Relaxed structures from a DFT study of a Si dangling bond (backed by two Ge and one O) near the interface of HfO2/SiO2 on Si0.75Ge0.25(001) strained to Si

They can include metastable forms and reference structures, such as a clean host or a free molecule. Learned potentials proposed many of the starting structures, and made any amorphous part.

A reaction's end (Ge22H4Hf33O130Si100, charge -1, net moment 1 μB), relaxed in r2SCAN:
289
Lattice="10.8885 0 0 0 10.8885 0 1.0626 -0.3853 38.1647" pbc="T T T"
O 2.84 2.769 0.07
O 8.31 8.135 0.119
Si 4.045 3.866 0.236
Si 9.473 9.273 0.215
Si 1.594 1.752 0.34
Si 1.997 7.064 0.31
Si 4.069 9.391 0.296
Si 7.204 6.984 0.416
Si 7.499 1.805 0.506
Si 9.138 3.571 0.504
Si 0.241 8.141 1.511
Ge 2.825 0.06 1.554
Si 8.512 0.054 1.647
Si 5.672 2.778 1.619
Si 3.068 5.511 1.649
Ge 5.587 8.183 1.644
Ge 8.299 5.393 1.746
Ge 0.067 2.756 1.776
Si 4.293 1.378 2.95
Ge 1.556 4.215 3.011
Si 9.807 6.791 2.974
Si 1.517 9.524 2.982
Ge 7.02 9.617 2.986
Si 6.91 4.094 3.147
Si 4.334 6.808 3.123
Si 9.767 1.293 3.186
Si 5.609 0.046 4.382
Ge 2.931 2.736 4.368
Si 8.344 2.714 4.429
Si 0.198 5.512 4.444
Si 2.91 8.203 4.375
Ge 8.403 8.158 4.359
Si 0.258 -0.045 4.475
Si 5.646 5.477 4.521
Si 1.585 1.367 5.813
Si 6.973 1.372 5.761
Si 4.257 4.108 5.794
Si 9.73 4.098 5.786
Si 7.037 6.83 5.834
Si 1.564 6.858 5.763
Si 9.743 9.521 5.783
Si 4.282 9.553 5.777
Ge 8.354 0.005 7.136
Ge 5.609 2.72 7.148
Si 2.964 0.047 7.168
Si 0.204 2.733 7.157
Ge 2.904 5.484 7.162
Si 8.408 5.476 7.171
Si 5.652 8.196 7.164
Ge 11.067 8.15 7.176
Si 9.736 1.37 8.525
Si 1.538 4.107 8.547
Ge 6.997 4.125 8.543
Si 4.316 6.819 8.545
Ge 1.569 9.571 8.547
Si 4.292 1.371 8.59
Si 9.722 6.798 8.601
Si 7.004 9.538 8.56
Si 5.688 0.028 9.926
Si 11.032 0.007 9.906
Ge 8.357 2.697 9.944
Si 2.947 2.796 9.894
Si 11.092 5.448 9.943
Si 5.628 5.473 9.94
Si 8.36 8.186 9.935
Ge 2.963 8.172 9.952
Si 1.55 1.398 11.127
Si 9.7 4.113 11.28
Si 1.558 6.803 11.324
Si 6.983 6.831 11.282
Si 9.692 9.548 11.348
Si 4.374 9.559 11.285
Si 6.999 1.339 11.392
Si 4.308 4.115 11.353
Ge 2.956 0.106 12.496
Ge 11.053 2.658 12.538
Si 5.657 2.729 12.75
Si 2.975 5.532 12.696
Ge 8.332 5.475 12.681
Ge 5.679 8.188 12.743
Si 11.091 8.18 12.67
Si 8.335 -0.024 12.79
Ge 1.561 4.069 13.88
Si 1.641 9.595 13.867
Si 4.284 1.329 14.067
Si 9.766 1.317 14.061
Si 6.982 4.101 14.148
Si 9.74 6.846 14.07
Si 4.233 6.908 14.183
Ge 7.033 9.521 14.343
Si 2.638 2.497 15.222
Si 10.913 5.208 15.222
Si 0.543 0.175 15.29
Si 8.708 2.97 15.309
Si 3.254 8.768 15.341
Si 5.84 5.753 15.436
Si 5.048 10.414 15.387
Si 8.25 7.828 15.616
O 1.566 1.372 15.746
O 9.813 4.099 15.806
O 7.06 6.745 15.892
H 0.787 5.818 16.333
O 3.068 3.291 16.578
O 8.163 2.201 16.653
O 11.182 10.245 16.704
H 5.287 -0.044 16.797
O 2.47 8.645 16.82
O 5.125 5.389 16.865
O 8.894 8.065 17.122
Si 1.27 9.359 17.669
Si 2.594 3.371 18.116
O 6.468 3.532 18.084
Si 7.859 2.705 18.155
O 1.068 3.963 18.236
O 10.033 5.902 18.172
Si 5.311 4.645 18.273
Si 9.785 7.493 18.356
O 11.216 8.248 18.38
O 9.225 3.456 18.658
O 2.684 1.898 18.755
O 3.822 4.217 18.793
Si 10.502 4.477 18.805
O 1.954 10.258 18.836
O 7.47 1.476 19.11
O 5.939 5.575 19.449
Si 2.062 0.747 19.681
O 9.006 7.733 19.794
O 0.559 1.267 20.052
O 6.664 10.06 20.14
Si 7.532 0.535 20.407
O 10.726 4.716 20.382
O 9.124 0.238 20.614
O 2.919 0.559 21.037
Si 6.38 5.178 20.958
Si 10.387 1.02 21.218
O 7.825 4.522 21.237
Si 9.193 7.979 21.387
Hf 5.995 8.786 21.465
O 5.279 4.146 21.593
O 6.376 6.646 21.672
O 7.067 1.207 21.795
O 3.246 5.744 21.828
O 10.36 8.941 21.76
Hf 9.713 4.452 21.984
O 4.143 8.217 22.043
O 10.026 2.404 22.063
O 9.318 6.567 22.24
O 7.85 8.556 22.213
O 2.845 3.13 22.326
O 1.544 7.684 22.316
Si 3.884 4.351 22.352
O 11.045 0.27 22.5
Si 3.009 7.173 22.533
O 5.398 10.258 22.731
Hf 3.141 1.022 22.946
O 11.284 4.8 23.307
Hf 0.69 9.223 23.289
O 2.582 9.942 23.449
Hf 7.575 6.622 23.491
Hf 6.58 0.838 23.686
O 4.903 1.943 23.732
O 1.584 1.803 23.897
O 3.837 4.583 24.012
O 6.461 4.994 23.981
Hf 10.43 1.529 24.119
O 8.852 4.853 24.113
O 8.404 1.97 24.163
O 3.341 7.194 24.208
O 5.875 7.601 24.203
Hf 1.84 3.815 24.335
Hf 4.435 9.184 24.286
O 11.455 7.817 24.823
Hf 10.422 6.021 24.892
O 8.722 7.441 24.946
O 10.632 10.591 24.897
Hf 5.033 5.912 25.146
O 6.212 10.137 25.051
O 3.709 0.325 25.214
Hf 7.494 3.593 25.172
O 10.991 3.061 25.42
O 1.373 5.47 25.626
O 6.573 1.662 25.699
Hf 4.529 2.186 25.865
O 2.705 3.003 26.066
O 5.58 4.001 26.097
Hf 2.149 7.306 26.173
O 3.709 8.759 26.19
O 6.692 6.264 26.484
O 3.752 6.012 26.67
O 8.594 9.762 26.681
O 9.785 5.987 26.768
Hf 6.802 -0.252 26.915
Hf 8.291 7.58 26.941
O 1.449 0.764 27.013
O 1.274 9.109 27.03
Hf 10.513 10.408 26.952
O 7.989 3.747 27.064
Hf 3.017 10.464 27.062
O 9.918 1.442 27.195
Hf 0.933 2.704 27.318
O 4.693 0.882 27.509
O 6.492 8.804 27.718
Hf 6.503 4.907 28.051
O 1.937 6.893 28.232
O 9.967 7.939 28.177
O 7.261 1.125 28.349
O 10.382 3.905 28.36
Hf 8.869 2.485 28.536
O 2.231 3.783 28.482
O 4.893 3.675 28.629
Hf 3.376 5.46 28.657
O 8.017 6.164 28.707
Hf 9.949 5.846 28.909
O 5.218 6.384 29.007
O 2.763 9.711 29.029
O 10.612 10.324 29.036
Hf 0.827 8.502 29.139
Hf 5.589 1.874 29.356
O 0.915 1.858 29.509
Hf 5.759 8.321 29.548
O 7.292 3.461 29.56
O 5.404 10.478 29.818
O 3.72 1.499 30.048
O 11.059 6.928 30.272
O 9.27 1.87 30.431
Hf 2.349 2.961 30.361
O 2.893 5.105 30.542
O 7.375 8.196 30.528
Hf 10.892 0.48 30.746
Hf 3.601 10.355 30.679
O 9.53 4.656 30.894
O 4.396 8.463 31.048
O 0.908 9.351 31.048
O 5.841 2.497 31.394
Hf 7.919 3.234 31.553
O 1.94 0.846 31.758
O 1.045 3.675 31.814
Si 10.566 4.492 32.116
Si 7.702 8.394 32.098
O 3.494 3.37 32.228
O 7.063 4.92 32.227
Hf 11.156 7.859 32.308
O 9.871 0.086 32.436
O 2.383 7.202 32.419
O 9.163 7.831 32.36
O 7.455 9.941 32.47
Hf 2.503 5.173 32.623
Si 4.825 2.591 32.672
O 7.794 1.694 32.781
O 11.225 5.802 32.78
O 6.491 7.581 32.912
O 3.201 9.827 32.857
O 4.254 1.104 33.033
Si 8.398 0.237 33.083
Si 2.74 0.466 33.148
O 4.715 5.933 33.095
Hf 4.043 7.94 33.123
O 9.742 3.576 33.212
Si 6.365 5.927 33.247
O 5.432 3.309 34.005
O 11.181 8.716 34.093
O 1.914 0.773 34.463
O 2.433 5.182 34.581
O 8.251 0.055 34.704
O 7.175 5.827 34.658
Si 9.966 3.423 34.879
O 3.404 7.593 34.974
O 11.495 2.875 35.205
O 8.772 2.494 35.408
O 9.626 4.905 35.413
O 9.246 7.459 35.391
O 3.476 2.534 35.472
Si 5.103 2.789 35.538
Si 10.744 8.129 35.528
Si 1.945 1.953 35.59
Si 8.476 6.051 35.622
Si 2.428 6.432 35.608
Si 7.792 1.227 35.722
O 6.18 1.552 35.661
O 11.806 6.959 35.868
O 5.439 3.783 36.785
O 10.81 9.199 36.775
O 1.852 1.263 37.048
O 2.834 5.862 37.074
O 7.863 5.975 37.12
O 8.116 0.765 37.221
H 10.69 3.616 37.343
H 5.784 9.577 37.251
O 4.018 7.909 37.973

A reaction's end (Ge22H4Hf33O130Si100, charge -1, net moment 1 μB), relaxed in r2SCAN:
289
Lattice="10.8885 0 0 0 10.8885 0 1.0626 -0.3853 38.1647" pbc="T T T"
O 2.83 2.78 0.061
O 8.303 8.125 0.119
Si 4.038 3.877 0.233
Si 9.458 9.267 0.217
Si 1.563 1.794 0.341
Si 1.976 7.072 0.312
H 3.814 10.575 0.326
Si 7.183 6.985 0.438
Si 7.495 1.805 0.499
Si 9.121 3.579 0.499
Si 0.216 8.117 1.505
Ge 5.517 8.218 1.55
Ge 2.764 0.133 1.603
Si 8.502 0.052 1.643
Si 5.67 2.784 1.609
Si 3.068 5.526 1.644
Ge 8.292 5.393 1.747
Ge 10.933 2.781 1.785
Ge 6.982 9.598 2.936
Si 4.299 1.402 2.962
Ge 1.559 4.225 3.006
Si 9.795 6.784 2.98
Si 1.527 9.472 2.959
Si 6.915 4.084 3.146
Si 4.358 6.822 3.093
Si 9.771 1.282 3.177
Ge 8.381 8.164 4.339
Si 5.615 0.038 4.366
Ge 2.924 2.748 4.372
Si 8.347 2.701 4.425
Si 0.197 5.511 4.444
Si 2.926 8.18 4.368
Si 0.286 10.831 4.447
Si 5.649 5.481 4.504
Si 1.586 1.362 5.804
Si 6.971 1.364 5.753
Si 4.264 4.118 5.789
Si 9.729 4.093 5.78
Si 7.034 6.832 5.824
Si 1.565 6.856 5.758
Si 9.747 9.519 5.756
Si 4.282 9.551 5.765
Ge 8.357 0.001 7.123
Ge 5.611 2.719 7.139
Si 2.963 0.045 7.163
Si 0.205 2.727 7.152
Ge 2.905 5.487 7.162
Si 8.405 5.477 7.163
Si 5.652 8.194 7.157
Ge 11.065 8.15 7.162
Si 9.735 1.366 8.519
Si 1.54 4.103 8.54
Ge 6.997 4.122 8.536
Si 4.317 6.822 8.544
Ge 1.565 9.569 8.539
Si 4.294 1.371 8.583
Si 9.724 6.798 8.592
Si 7.006 9.534 8.553
Si 5.693 0.025 9.923
Si 11.033 0.005 9.902
Ge 8.357 2.696 9.94
Si 2.947 2.792 9.891
Si 11.093 5.446 9.938
Si 5.629 5.47 9.936
Si 8.36 8.183 9.933
Ge 2.96 8.174 9.95
Si 1.549 1.397 11.126
Si 9.701 4.112 11.277
Si 1.557 6.803 11.322
Si 6.982 6.829 11.28
Si 9.694 9.545 11.345
Si 4.374 9.561 11.282
Si 6.999 1.339 11.391
Si 4.308 4.114 11.351
Ge 2.955 0.105 12.497
Ge 11.053 2.658 12.538
Si 2.975 5.532 12.695
Ge 8.332 5.472 12.681
Ge 5.678 8.188 12.741
Si 11.091 8.178 12.671
Si 8.334 -0.026 12.79
Si 5.657 2.729 12.75
Ge 1.561 4.069 13.881
Si 1.641 9.594 13.868
Si 4.284 1.328 14.066
Si 9.766 1.316 14.06
Si 9.74 6.845 14.07
Si 6.981 4.099 14.151
Si 4.234 6.907 14.181
Ge 7.032 9.519 14.343
Si 2.638 2.496 15.223
Si 10.912 5.207 15.223
Si 0.544 0.174 15.291
Si 8.708 2.967 15.312
Si 3.255 8.767 15.343
Si 5.839 5.753 15.438
Si 5.049 10.413 15.388
Si 8.249 7.827 15.618
O 1.567 1.371 15.748
O 9.812 4.098 15.807
O 7.061 6.743 15.894
H 0.785 5.817 16.335
O 3.068 3.291 16.579
O 8.169 2.197 16.659
O 11.182 10.246 16.706
H 5.289 -0.046 16.798
O 2.471 8.647 16.823
O 5.122 5.395 16.867
O 8.894 8.066 17.124
Si 1.27 9.36 17.671
Si 2.595 3.372 18.119
O 6.472 3.539 18.076
Si 7.861 2.708 18.158
O 1.069 3.966 18.24
O 10.032 5.903 18.175
Si 5.312 4.647 18.273
Si 9.785 7.495 18.358
O 11.216 8.249 18.381
O 9.227 3.457 18.662
O 2.683 1.898 18.757
O 3.825 4.215 18.795
Si 10.503 4.479 18.808
O 1.953 10.259 18.839
O 7.464 1.486 19.12
O 5.941 5.575 19.451
Si 2.06 0.748 19.683
O 9.006 7.736 19.796
O 0.558 1.268 20.055
O 6.662 10.066 20.147
Si 7.529 0.542 20.413
O 10.727 4.718 20.385
O 9.122 0.244 20.619
O 2.918 0.561 21.039
Si 6.382 5.181 20.961
Si 10.387 1.024 21.223
O 7.826 4.525 21.24
Si 9.194 7.983 21.389
Hf 5.995 8.79 21.471
O 5.279 4.15 21.597
O 6.378 6.651 21.673
O 7.065 1.211 21.803
O 3.246 5.749 21.829
O 10.36 8.945 21.763
Hf 9.714 4.455 21.988
O 4.143 8.222 22.045
O 10.027 2.408 22.068
O 9.319 6.571 22.243
O 7.851 8.561 22.217
O 2.847 3.133 22.329
O 1.545 7.687 22.318
Si 3.885 4.356 22.354
O 11.045 0.273 22.504
Si 3.009 7.176 22.535
O 5.394 10.264 22.738
Hf 3.142 1.024 22.947
O 11.286 4.803 23.31
Hf 0.69 9.226 23.294
Hf 7.577 6.626 23.494
O 2.583 9.945 23.453
Hf 6.577 0.841 23.693
O 4.899 1.946 23.741
O 1.587 1.805 23.899
O 3.836 4.589 24.013
O 6.464 4.998 23.983
Hf 10.431 1.531 24.124
O 8.854 4.855 24.116
O 8.405 1.971 24.168
O 3.343 7.198 24.21
O 5.876 7.605 24.205
Hf 1.841 3.818 24.338
Hf 4.436 9.186 24.291
O 11.457 7.82 24.827
Hf 10.424 6.023 24.897
O 8.723 7.443 24.95
O 10.632 10.592 24.9
Hf 5.035 5.914 25.148
O 6.216 10.139 25.055
O 3.712 0.325 25.221
Hf 7.496 3.596 25.175
O 10.995 3.062 25.423
O 1.375 5.471 25.629
O 6.575 1.663 25.705
Hf 4.534 2.186 25.878
O 2.71 3.002 26.065
O 5.581 4.002 26.095
Hf 2.151 7.307 26.176
O 3.711 8.761 26.194
O 6.694 6.264 26.486
O 3.754 6.013 26.671
O 8.597 9.761 26.686
O 9.786 5.988 26.771
Hf 6.809 -0.253 26.922
Hf 8.293 7.578 26.947
O 1.452 0.764 27.013
O 1.277 9.11 27.034
Hf 10.516 10.409 26.957
O 7.991 3.748 27.066
Hf 3.017 10.463 27.071
O 9.92 1.442 27.198
Hf 0.935 2.704 27.324
O 4.692 0.88 27.514
O 6.49 8.807 27.723
Hf 6.505 4.906 28.055
O 1.941 6.894 28.234
O 9.968 7.938 28.183
O 7.262 1.126 28.352
O 10.385 3.906 28.362
Hf 8.872 2.487 28.542
O 2.236 3.782 28.482
O 4.898 3.667 28.622
Hf 3.376 5.46 28.659
O 8.019 6.164 28.708
Hf 9.951 5.846 28.917
O 5.22 6.382 29.01
O 2.768 9.711 29.034
O 10.615 10.324 29.038
Hf 0.829 8.502 29.145
Hf 5.592 1.873 29.367
O 0.918 1.858 29.507
O 7.296 3.463 29.564
Hf 5.757 8.32 29.556
O 5.407 10.48 29.824
O 3.721 1.5 30.052
O 11.066 6.926 30.274
O 9.275 1.873 30.433
Hf 2.349 2.961 30.365
O 2.896 5.105 30.542
O 7.373 8.186 30.53
Hf 3.605 10.355 30.688
Hf 10.894 0.481 30.75
O 9.532 4.662 30.892
O 4.4 8.465 31.057
O 0.91 9.352 31.052
O 5.841 2.502 31.395
Hf 7.921 3.238 31.561
O 1.939 0.848 31.759
O 1.044 3.678 31.813
Si 10.566 4.495 32.115
Si 7.704 8.389 32.1
O 3.492 3.372 32.229
O 7.063 4.922 32.234
Hf 11.159 7.861 32.316
O 9.872 0.085 32.436
O 2.389 7.206 32.426
O 9.167 7.83 32.357
O 7.457 9.94 32.46
Hf 2.506 5.178 32.627
Si 4.823 2.593 32.674
O 7.793 1.69 32.775
O 11.227 5.804 32.781
O 6.494 7.579 32.918
O 3.198 9.828 32.861
O 4.253 1.104 33.028
Si 8.396 0.234 33.081
O 4.713 5.936 33.102
Hf 4.047 7.945 33.142
Si 2.738 0.467 33.152
O 9.734 3.579 33.205
Si 6.364 5.926 33.258
O 5.43 3.312 34.004
O 11.18 8.707 34.102
O 1.911 0.774 34.464
O 2.427 5.177 34.582
O 8.246 0.05 34.699
O 7.166 5.822 34.67
Si 9.956 3.422 34.876
O 3.394 7.587 34.981
O 11.49 2.879 35.192
O 8.767 2.486 35.4
O 9.617 4.901 35.41
O 9.24 7.452 35.395
O 3.471 2.537 35.466
Si 5.1 2.79 35.537
Si 10.736 8.12 35.537
Si 1.938 1.961 35.585
Si 8.468 6.045 35.638
Si 2.419 6.423 35.615
Si 7.785 1.219 35.719
O 6.175 1.554 35.657
O 11.798 6.948 35.877
O 5.434 3.787 36.781
O 10.804 9.194 36.778
O 1.835 1.281 37.047
O 2.844 5.855 37.075
O 7.867 5.955 37.136
O 8.112 0.759 37.218
H 10.691 3.615 37.343
Si 5.362 8.766 37.792
O 3.911 7.985 38.019

A reaction's end (Ge22H4Hf33O130Si100, charge -1, net moment 1 μB), relaxed in HSE06:
289
Lattice="10.8885 0 0 0 10.8885 0 1.0626 -0.3853 38.1647" pbc="T T T"
O 2.84 2.755 0.089
O 8.313 8.127 0.14
Si 9.473 9.263 0.233
Si 4.041 3.852 0.255
Si 1.997 7.064 0.321
Si 4.065 9.386 0.311
Si 1.597 1.739 0.357
Si 7.203 6.981 0.432
Si 7.491 1.796 0.529
Si 9.126 3.556 0.528
Si 0.241 8.135 1.527
Ge 2.823 0.051 1.574
Si 5.666 2.77 1.64
Si 8.508 0.043 1.66
Si 3.063 5.504 1.657
Ge 5.583 8.177 1.659
Ge 0.062 2.746 1.788
Ge 8.294 5.385 1.763
Si 4.29 1.37 2.967
Ge 1.552 4.21 3.019
Si 9.807 6.783 2.984
Si 1.512 9.516 2.998
Ge 7.015 9.61 3
Si 4.33 6.797 3.134
Si 9.763 1.281 3.198
Si 6.903 4.087 3.162
Si 5.606 0.04 4.393
Ge 2.926 2.73 4.375
Si 8.342 2.707 4.434
Ge 8.401 8.149 4.366
Si 2.909 8.195 4.382
Si 0.194 5.504 4.452
Si 5.641 5.47 4.533
Si 0.255 10.835 4.486
Si 1.581 1.36 5.819
Si 6.971 1.366 5.763
Si 4.253 4.101 5.799
Si 9.727 4.091 5.79
Si 7.034 6.822 5.841
Si 1.561 6.852 5.765
Si 4.279 9.546 5.782
Si 9.74 9.513 5.788
Ge 8.352 0 7.134
Ge 5.605 2.712 7.148
Si 2.963 0.042 7.167
Si 0.201 2.728 7.156
Ge 2.899 5.479 7.162
Si 8.407 5.47 7.17
Ge 11.064 8.142 7.177
Si 5.65 8.19 7.163
Si 9.734 1.365 8.52
Si 1.532 4.101 8.543
Ge 6.993 4.12 8.54
Si 4.315 6.814 8.54
Ge 1.566 9.567 8.544
Si 4.288 1.364 8.589
Si 9.72 6.79 8.6
Si 7 9.532 8.556
Si 5.686 0.022 9.917
Si 11.027 0.002 9.896
Ge 8.355 2.691 9.936
Si 2.943 2.793 9.883
Si 11.09 5.442 9.935
Si 5.623 5.469 9.93
Ge 2.964 8.167 9.945
Si 8.358 8.182 9.924
Si 1.546 1.394 11.11
Si 4.304 4.112 11.34
Si 9.699 4.111 11.268
Si 1.556 6.799 11.313
Si 6.979 6.828 11.264
Si 9.689 9.543 11.333
Si 4.376 9.555 11.274
Si 6.995 1.332 11.382
Ge 2.955 0.105 12.476
Ge 11.049 2.651 12.521
Si 5.652 2.726 12.731
Si 2.978 5.533 12.68
Ge 8.329 5.475 12.66
Ge 5.68 8.182 12.728
Si 11.087 8.177 12.652
Si 8.334 -0.03 12.773
Si 1.64 9.591 13.844
Ge 1.56 4.069 13.857
Si 4.281 1.327 14.047
Si 9.762 1.312 14.043
Si 9.734 6.846 14.05
Si 6.978 4.101 14.122
Si 4.235 6.905 14.168
Ge 7.034 9.515 14.324
Si 2.634 2.494 15.199
Si 10.902 5.203 15.193
Si 0.545 0.174 15.263
Si 8.699 2.969 15.283
Si 3.257 8.769 15.313
Si 5.847 5.751 15.418
Si 5.048 10.41 15.358
Si 8.248 7.826 15.602
O 1.563 1.371 15.715
O 9.801 4.097 15.771
O 7.062 6.744 15.876
H 0.765 5.806 16.314
O 8.154 2.212 16.635
O 3.056 3.285 16.561
O 11.192 10.25 16.681
H 5.284 -0.054 16.769
O 5.145 5.375 16.849
O 2.48 8.655 16.798
O 8.895 8.062 17.11
Si 1.28 9.366 17.64
Si 7.866 2.709 18.138
Si 2.589 3.377 18.096
O 6.469 3.523 18.096
O 1.071 3.98 18.23
O 10.045 5.915 18.173
Si 5.315 4.638 18.259
Si 9.795 7.505 18.34
O 11.223 8.259 18.354
O 9.226 3.471 18.631
O 2.665 1.91 18.746
O 3.824 4.214 18.769
Si 10.504 4.486 18.791
O 1.958 10.264 18.814
O 7.501 1.478 19.101
O 5.933 5.568 19.443
Si 2.051 0.75 19.658
O 9.031 7.753 19.786
O 11.435 1.25 20.041
O 6.66 10.074 20.133
Si 7.53 0.545 20.4
O 10.712 4.704 20.372
O 9.114 0.238 20.639
O 2.909 0.574 21.015
Si 6.369 5.181 20.952
Si 10.386 1.019 21.217
O 7.81 4.532 21.25
Si 9.194 7.979 21.381
Hf 5.992 8.787 21.443
O 5.265 4.16 21.594
O 6.36 6.65 21.663
O 7.05 1.217 21.782
O 3.237 5.763 21.834
O 10.343 8.94 21.801
Hf 9.705 4.455 21.975
O 10.029 2.403 22.062
O 4.149 8.229 22.054
O 9.311 6.565 22.228
O 7.84 8.543 22.193
O 2.839 3.151 22.329
O 1.553 7.709 22.318
Si 3.875 4.37 22.352
O 11.054 0.277 22.497
Si 3.011 7.19 22.538
O 5.421 10.246 22.733
Hf 3.119 1.036 22.918
O 11.266 4.799 23.311
Hf 0.696 9.237 23.299
O 2.596 9.961 23.445
Hf 7.567 6.623 23.479
Hf 6.57 0.846 23.671
O 4.875 1.923 23.726
O 1.581 1.821 23.885
O 3.832 4.598 24.009
O 6.46 5.001 23.99
Hf 10.431 1.544 24.109
O 8.844 4.86 24.11
O 8.399 1.978 24.161
O 3.342 7.208 24.21
O 5.874 7.598 24.213
Hf 1.835 3.829 24.338
Hf 4.443 9.191 24.285
O 11.454 7.828 24.827
Hf 10.414 6.031 24.887
O 8.715 7.432 24.94
O 10.636 10.613 24.898
O 6.216 10.153 25.05
O 3.708 0.323 25.24
Hf 7.49 3.602 25.177
Hf 5.034 5.911 25.155
O 10.997 3.059 25.422
O 1.366 5.482 25.615
O 6.563 1.675 25.679
Hf 4.526 2.179 25.863
O 2.706 3.005 26.054
O 5.575 4.001 26.096
Hf 2.15 7.312 26.175
O 3.702 8.768 26.187
O 6.689 6.264 26.495
O 3.745 6.019 26.672
O 8.606 9.761 26.681
O 9.78 5.995 26.765
Hf 6.823 -0.247 26.911
Hf 8.296 7.573 26.942
O 1.455 0.767 27.023
O 1.278 9.116 27.038
Hf 10.525 10.423 26.954
O 7.978 3.748 27.072
Hf 3.018 10.463 27.078
O 9.926 1.45 27.21
Hf 0.933 2.705 27.324
O 4.689 0.897 27.511
O 6.497 8.826 27.724
Hf 6.506 4.913 28.062
O 1.938 6.896 28.23
O 9.97 7.928 28.183
O 7.255 1.138 28.339
O 10.381 3.91 28.361
Hf 8.869 2.494 28.545
O 2.237 3.779 28.482
O 4.904 3.682 28.638
Hf 3.375 5.462 28.659
O 8.021 6.169 28.707
Hf 9.953 5.853 28.911
O 5.213 6.397 29.008
O 2.769 9.712 29.043
O 10.618 10.322 29.032
Hf 0.826 8.503 29.144
Hf 5.591 1.878 29.367
O 0.916 1.863 29.521
O 7.295 3.46 29.573
Hf 5.763 8.334 29.555
O 5.404 10.487 29.816
O 3.724 1.506 30.057
O 11.062 6.927 30.271
O 9.263 1.863 30.429
Hf 2.35 2.966 30.368
O 2.888 5.098 30.539
O 7.373 8.212 30.537
Hf 10.888 0.477 30.748
Hf 3.609 10.366 30.692
O 9.541 4.64 30.916
O 0.89 9.349 31.049
O 4.412 8.482 31.06
O 5.848 2.492 31.407
Hf 7.925 3.234 31.568
O 1.941 0.837 31.761
O 1.059 3.677 31.828
Si 10.579 4.485 32.134
Si 7.712 8.399 32.104
O 3.506 3.379 32.224
O 7.069 4.916 32.248
Hf 11.159 7.858 32.319
O 9.876 0.092 32.44
O 2.397 7.205 32.423
O 9.17 7.833 32.352
O 7.469 9.942 32.486
Hf 2.514 5.178 32.629
Si 4.826 2.591 32.68
O 7.809 1.693 32.787
O 11.24 5.802 32.776
O 6.507 7.581 32.918
O 3.206 9.831 32.861
O 4.246 1.106 33.025
Si 8.409 0.239 33.096
O 4.731 5.946 33.105
Hf 4.053 7.944 33.135
Si 2.737 0.466 33.155
O 9.766 3.576 33.238
Si 6.379 5.932 33.261
O 5.423 3.297 34.017
O 11.173 8.709 34.102
O 1.914 0.775 34.467
O 2.446 5.197 34.582
O 8.26 0.058 34.714
O 7.185 5.835 34.669
Si 9.979 3.419 34.906
O 3.416 7.6 34.979
O 11.507 2.87 35.233
O 8.787 2.484 35.418
O 9.623 4.895 35.435
O 9.258 7.448 35.405
O 3.481 2.516 35.484
Si 10.749 8.126 35.542
Si 1.951 1.94 35.609
Si 5.106 2.774 35.552
Si 8.482 6.048 35.642
Si 2.441 6.44 35.615
Si 7.802 1.225 35.736
O 6.191 1.548 35.661
O 11.821 6.965 35.867
O 5.438 3.76 36.802
O 10.812 9.186 36.792
O 1.865 1.242 37.059
O 2.838 5.872 37.08
O 7.864 5.978 37.132
O 8.114 0.772 37.236
H 5.778 9.573 37.266
H 10.663 3.591 37.36
O 4.011 7.911 37.988
